Relaxed structures: Pt4GaSi

In Pt4GaSi, every Si atom was replaced by Ge or Sn. Each began in the structure of Pt4GaSi, and the atoms and the lattice relaxed within its symmetry.

Pt4GaSi (P4/mmm), relaxed in WC (Quantum ESPRESSO):
{"group": "P4/mmm", "cell": {"a": 4.051, "c": 5.773}, "sites": [["Ga", "1a", 0, 0, 0], ["Pt", "4i", 0, 0.5, 0.2579], ["Si", "1d", 0.5, 0.5, 0.5]]}

Pt4GaSi (P4/mmm), relaxed in MS-PBEl (VASP):
{"group": "P4/mmm", "cell": {"a": 4.036, "c": 5.753}, "sites": [["Ga", "1a", 0, 0, 0], ["Pt", "4i", 0, 0.5, 0.2581], ["Si", "1d", 0.5, 0.5, 0.5]]}

Pt4GaSi (P4/mmm), relaxed in LAK (VASP):
{"group": "P4/mmm", "cell": {"a": 4.101, "c": 5.858}, "sites": [["Ga", "1a", 0, 0, 0], ["Pt", "4i", 0, 0.5, 0.2595], ["Si", "1d", 0.5, 0.5, 0.5]]}

Pt4GaSi (P4/mmm), relaxed in HSE12s+SOC (our DFT code):
{"group": "P4/mmm", "cell": {"a": 4.038, "c": 5.751}, "sites": [["Ga", "1a", 0, 0, 0], ["Pt", "4i", 0, 0.5, 0.2586], ["Si", "1d", 0.5, 0.5, 0.5]]}

Pt4GaGe (P4/mmm), relaxed in PBEsol (our DFT code):
{"group": "P4/mmm", "cell": {"a": 4.098, "c": 5.785}, "sites": [["Ga", "1a", 0, 0, 0], ["Ge", "1d", 0.5, 0.5, 0.5], ["Pt", "4i", 0, 0.5, 0.2511]]}

Pt4GaGe (P4/mmm), relaxed in HSE12s+SOC (our DFT code):
{"group": "P4/mmm", "cell": {"a": 4.099, "c": 5.782}, "sites": [["Ga", "1a", 0, 0, 0], ["Ge", "1d", 0.5, 0.5, 0.5], ["Pt", "4i", 0, 0.5, 0.2519]]}

Pt4GaSn (P4/mmm), relaxed in WC (Quantum ESPRESSO):
{"group": "P4/mmm", "cell": {"a": 3.943, "c": 6.879}, "sites": [["Ga", "1a", 0, 0, 0], ["Pt", "4i", 0, 0.5, 0.2316], ["Sn", "1d", 0.5, 0.5, 0.5]]}

Pt4GaSn (P4/mmm), relaxed in MS-PBEl (VASP):
{"group": "P4/mmm", "cell": {"a": 3.93, "c": 6.876}, "sites": [["Ga", "1a", 0, 0, 0], ["Pt", "4i", 0, 0.5, 0.2316], ["Sn", "1d", 0.5, 0.5, 0.5]]}

Pt4GaSn (P4/mmm), relaxed in LAK (VASP):
{"group": "P4/mmm", "cell": {"a": 4.03, "c": 6.941}, "sites": [["Ga", "1a", 0, 0, 0], ["Pt", "4i", 0, 0.5, 0.2319], ["Sn", "1d", 0.5, 0.5, 0.5]]}

Pt4GaSn (P4/mmm), relaxed in HSE06 (our DFT code):
{"group": "P4/mmm", "cell": {"a": 4.018, "c": 6.615}, "sites": [["Ga", "1a", 0, 0, 0], ["Pt", "4i", 0, 0.5, 0.2322], ["Sn", "1d", 0.5, 0.5, 0.5]]}

Pt4GaSn (P4/mmm), relaxed in HSE12s+SOC (our DFT code):
{"group": "P4/mmm", "cell": {"a": 4.0, "c": 6.632}, "sites": [["Ga", "1a", 0, 0, 0], ["Pt", "4i", 0, 0.5, 0.232], ["Sn", "1d", 0.5, 0.5, 0.5]]}
